Relaxed structures from a DFT study of RhCl adsorbed on Rh(211) precovered with 3.7 Cl per nm²

They can include metastable forms and reference structures, such as a clean host or a free molecule. Learned potentials proposed many of the starting structures, and made any amorphous part.

A slab (Cl5Rh73), relaxed in rev-vdW-DF2 with the first 36 atoms held:
78
Lattice="10.4379 0 0 -2.0876 10.227 0 0 0 25" pbc="T T F"
Rh 9.394 0.852 6
Rh 7.307 2.557 6
Rh 5.219 4.261 6
Rh 3.131 5.966 6
Rh 1.044 7.67 6
Rh -1.044 9.375 6
Rh 3.479 0 6.778
Rh 1.392 1.704 6.778
Rh -0.696 3.409 6.778
Rh 7.654 5.114 6.778
Rh 5.567 6.818 6.778
Rh 3.479 8.523 6.778
Rh 5.915 0.852 7.556
Rh 3.827 2.557 7.556
Rh 1.74 4.261 7.556
Rh -0.348 5.966 7.556
Rh 8.002 7.67 7.556
Rh 5.915 9.375 7.556
Rh 0 0 8.334
Rh 8.35 1.704 8.334
Rh 6.263 3.409 8.334
Rh 4.175 5.114 8.334
Rh 2.088 6.818 8.334
Rh 0 8.523 8.334
Rh 2.436 0.852 9.112
Rh 0.348 2.557 9.112
Rh 8.698 4.261 9.112
Rh 6.611 5.966 9.112
Rh 4.523 7.67 9.112
Rh 2.436 9.375 9.112
Rh 6.959 0 9.89
Rh 4.871 1.704 9.89
Rh 2.783 3.409 9.89
Rh 0.696 5.114 9.89
Rh -1.392 6.818 9.89
Rh 6.959 8.523 9.89
Rh 9.383 0.846 10.644
Rh 7.299 2.552 10.637
Rh 5.205 4.251 10.649
Rh 3.123 5.954 10.649
Rh 1.028 7.658 10.641
Rh -1.054 9.362 10.645
Rh 1.369 1.687 11.406
Rh 9.709 3.406 11.432
Rh 7.635 5.102 11.412
Rh 3.478 8.5 11.392
Rh 1.376 10.21 11.4
Rh 5.556 6.798 11.475
Rh 5.906 0.844 12.185
Rh 3.825 2.557 12.217
Rh 1.743 4.257 12.185
Rh -0.358 5.967 12.231
Rh 8.003 7.671 12.198
Rh 5.907 9.371 12.226
Rh 8.361 1.696 13.01
Rh 6.252 3.399 12.991
Rh 4.163 5.104 13.005
Rh 2.106 6.819 12.956
Rh -0.011 8.541 13.043
Rh -2.081 10.22 13.004
Rh 2.421 0.853 13.702
Rh 0.328 2.536 13.687
Rh 8.699 4.22 13.721
Rh 6.572 5.945 13.737
Rh 2.412 9.375 13.688
Rh 4.518 7.664 13.788
Rh 6.981 0.025 14.456
Rh 4.835 1.7 14.451
Rh 2.773 3.357 14.459
Rh 0.711 5.095 14.476
Rh 6.942 8.584 14.474
Rh -1.289 6.881 14.569
Rh 1.163 7.587 15.177
Cl 7.637 5.046 15.706
Cl 3.399 7.509 15.93
Cl 6.111 1.15 16.334
Cl 8.406 8.399 16.277
Cl 1.716 4.131 16.395

A slab (Cl5Rh73), relaxed in rev-vdW-DF2 with the first 36 atoms held:
78
Lattice="10.4379 0 0 -2.0876 10.227 0 0 0 25" pbc="T T F"
Rh 9.394 0.852 6
Rh 7.307 2.557 6
Rh 5.219 4.261 6
Rh 3.131 5.966 6
Rh 1.044 7.67 6
Rh -1.044 9.375 6
Rh 3.479 0 6.778
Rh 1.392 1.704 6.778
Rh -0.696 3.409 6.778
Rh 7.654 5.114 6.778
Rh 5.567 6.818 6.778
Rh 3.479 8.523 6.778
Rh 5.915 0.852 7.556
Rh 3.827 2.557 7.556
Rh 1.74 4.261 7.556
Rh -0.348 5.966 7.556
Rh 8.002 7.67 7.556
Rh 5.915 9.375 7.556
Rh 0 0 8.334
Rh 8.35 1.704 8.334
Rh 6.263 3.409 8.334
Rh 4.175 5.114 8.334
Rh 2.088 6.818 8.334
Rh 0 8.523 8.334
Rh 2.436 0.852 9.112
Rh 0.348 2.557 9.112
Rh 8.698 4.261 9.112
Rh 6.611 5.966 9.112
Rh 4.523 7.67 9.112
Rh 2.436 9.375 9.112
Rh 6.959 0 9.89
Rh 4.871 1.704 9.89
Rh 2.783 3.409 9.89
Rh 0.696 5.114 9.89
Rh -1.392 6.818 9.89
Rh 6.959 8.523 9.89
Rh 9.384 0.847 10.644
Rh 7.299 2.55 10.64
Rh 5.205 4.253 10.64
Rh 1.026 7.663 10.639
Rh -1.052 9.363 10.647
Rh 3.12 5.961 10.65
Rh 1.357 1.689 11.426
Rh 9.714 3.394 11.447
Rh 7.636 5.103 11.408
Rh 3.473 8.505 11.395
Rh 1.383 10.219 11.395
Rh 5.551 6.798 11.469
Rh 5.918 0.844 12.207
Rh 3.828 2.558 12.197
Rh 1.761 4.246 12.187
Rh -0.344 5.966 12.191
Rh 7.994 7.677 12.208
Rh 5.906 9.368 12.199
Rh 8.351 1.698 13.009
Rh 6.259 3.4 12.987
Rh 4.162 5.099 12.994
Rh 2.091 6.813 12.961
Rh -0.015 8.547 13.045
Rh -2.077 10.213 13.006
Rh 2.421 0.828 13.699
Rh 0.345 2.539 13.738
Rh 8.677 4.238 13.704
Rh 6.568 5.972 13.728
Rh 2.422 9.389 13.697
Rh 4.485 7.635 13.792
Rh 6.952 0.03 14.458
Rh 4.89 1.663 14.451
Rh 2.794 3.407 14.494
Rh 0.703 5.111 14.457
Rh -1.336 6.875 14.487
Rh 6.978 8.538 14.463
Rh 1.103 7.577 15.168
Cl 7.736 5.271 15.746
Cl 3.329 7.463 15.939
Cl 0.733 3.292 16.035
Cl 4.42 3.072 16.233
Cl 6.22 9.752 16.315

A slab (Cl5Rh73), relaxed in rev-vdW-DF2 with the first 36 atoms held:
78
Lattice="10.4379 0 0 -2.0876 10.227 0 0 0 25" pbc="T T F"
Rh 9.394 0.852 6
Rh 7.307 2.557 6
Rh 5.219 4.261 6
Rh 3.131 5.966 6
Rh 1.044 7.67 6
Rh -1.044 9.375 6
Rh 3.479 0 6.778
Rh 1.392 1.704 6.778
Rh -0.696 3.409 6.778
Rh 7.654 5.114 6.778
Rh 5.567 6.818 6.778
Rh 3.479 8.523 6.778
Rh 5.915 0.852 7.556
Rh 3.827 2.557 7.556
Rh 1.74 4.261 7.556
Rh -0.348 5.966 7.556
Rh 8.002 7.67 7.556
Rh 5.915 9.375 7.556
Rh 0 0 8.334
Rh 8.35 1.704 8.334
Rh 6.263 3.409 8.334
Rh 4.175 5.114 8.334
Rh 2.088 6.818 8.334
Rh 0 8.523 8.334
Rh 2.436 0.852 9.112
Rh 0.348 2.557 9.112
Rh 8.698 4.261 9.112
Rh 6.611 5.966 9.112
Rh 4.523 7.67 9.112
Rh 2.436 9.375 9.112
Rh 6.959 0 9.89
Rh 4.871 1.704 9.89
Rh 2.783 3.409 9.89
Rh 0.696 5.114 9.89
Rh -1.392 6.818 9.89
Rh 6.959 8.523 9.89
Rh 9.393 0.85 10.639
Rh 7.297 2.546 10.641
Rh 3.125 5.958 10.635
Rh -1.052 9.363 10.641
Rh 5.205 4.248 10.655
Rh 1.034 7.654 10.655
Rh 1.391 1.677 11.432
Rh 9.716 3.403 11.432
Rh 7.644 5.098 11.413
Rh 5.568 6.792 11.435
Rh 3.453 8.518 11.435
Rh 1.378 10.214 11.413
Rh 5.92 0.848 12.186
Rh 3.825 2.552 12.221
Rh 1.742 4.264 12.181
Rh -0.352 5.963 12.221
Rh 7.997 7.675 12.186
Rh 5.921 9.382 12.204
Rh 0.002 0.009 13.004
Rh 8.358 1.708 13.004
Rh 6.238 3.387 12.992
Rh 4.201 5.113 12.998
Rh 2.082 6.843 12.998
Rh -0.016 8.493 12.992
Rh 2.398 0.86 13.719
Rh 0.334 2.539 13.685
Rh 8.714 4.226 13.719
Rh 6.571 5.94 13.744
Rh 4.53 7.679 13.744
Rh 2.418 9.33 13.744
Rh 4.9 1.772 14.491
Rh 2.798 3.411 14.47
Rh 0.695 5.128 14.47
Rh -1.331 6.86 14.491
Rh 6.927 8.557 14.464
Rh 4.912 10.203 14.464
Rh 3.168 6.011 15.144
Cl 3.397 0.007 15.72
Cl 7.678 5.035 15.72
Cl 6.546 1.471 16.195
Cl 8.484 8.413 16.194
Cl 1.892 4.447 16.486

A slab (Cl5Rh73), relaxed in rev-vdW-DF2 with the first 36 atoms held:
78
Lattice="10.4379 0 0 -2.0876 10.227 0 0 0 25" pbc="T T F"
Rh 9.394 0.852 6
Rh 7.307 2.557 6
Rh 5.219 4.261 6
Rh 3.131 5.966 6
Rh 1.044 7.67 6
Rh -1.044 9.375 6
Rh 3.479 0 6.778
Rh 1.392 1.704 6.778
Rh -0.696 3.409 6.778
Rh 7.654 5.114 6.778
Rh 5.567 6.818 6.778
Rh 3.479 8.523 6.778
Rh 5.915 0.852 7.556
Rh 3.827 2.557 7.556
Rh 1.74 4.261 7.556
Rh -0.348 5.966 7.556
Rh 8.002 7.67 7.556
Rh 5.915 9.375 7.556
Rh 0 0 8.334
Rh 8.35 1.704 8.334
Rh 6.263 3.409 8.334
Rh 4.175 5.114 8.334
Rh 2.088 6.818 8.334
Rh 0 8.523 8.334
Rh 2.436 0.852 9.112
Rh 0.348 2.557 9.112
Rh 8.698 4.261 9.112
Rh 6.611 5.966 9.112
Rh 4.523 7.67 9.112
Rh 2.436 9.375 9.112
Rh 6.959 0 9.89
Rh 4.871 1.704 9.89
Rh 2.783 3.409 9.89
Rh 0.696 5.114 9.89
Rh -1.392 6.818 9.89
Rh 6.959 8.523 9.89
Rh 9.386 0.842 10.639
Rh 5.203 4.257 10.641
Rh 3.123 5.956 10.637
Rh 1.032 7.664 10.643
Rh -1.046 9.366 10.642
Rh 7.294 2.546 10.654
Rh 1.382 1.684 11.409
Rh 9.742 3.378 11.437
Rh 7.639 5.099 11.401
Rh 5.545 6.822 11.428
Rh 3.46 8.507 11.412
Rh 1.378 10.21 11.463
Rh 5.923 0.841 12.22
Rh 3.836 2.553 12.199
Rh 1.736 4.268 12.199
Rh -0.352 5.973 12.187
Rh 8.007 7.664 12.214
Rh 5.922 9.37 12.19
Rh 8.335 1.702 13.009
Rh 6.289 3.419 12.987
Rh 4.168 5.129 13.02
Rh 2.084 6.797 12.978
Rh -0.002 8.522 13.016
Rh 8.349 10.221 12.984
Rh 2.436 0.818 13.728
Rh 0.32 2.562 13.721
Rh 8.684 4.24 13.704
Rh 6.603 5.962 13.742
Rh 4.505 7.624 13.741
Rh 2.412 9.378 13.726
Rh 0.695 5.119 14.45
Rh 7.012 0.061 14.483
Rh 4.914 1.702 14.49
Rh 2.804 3.475 14.461
Rh 9.016 6.802 14.461
Rh 7 8.488 14.461
Rh 5.245 4.237 15.17
Cl 1.463 1.842 15.741
Cl 3.356 8.454 15.718
Cl 6.543 9.956 16.207
Cl -0.181 6.173 16.351
Cl 5.239 2.481 16.719
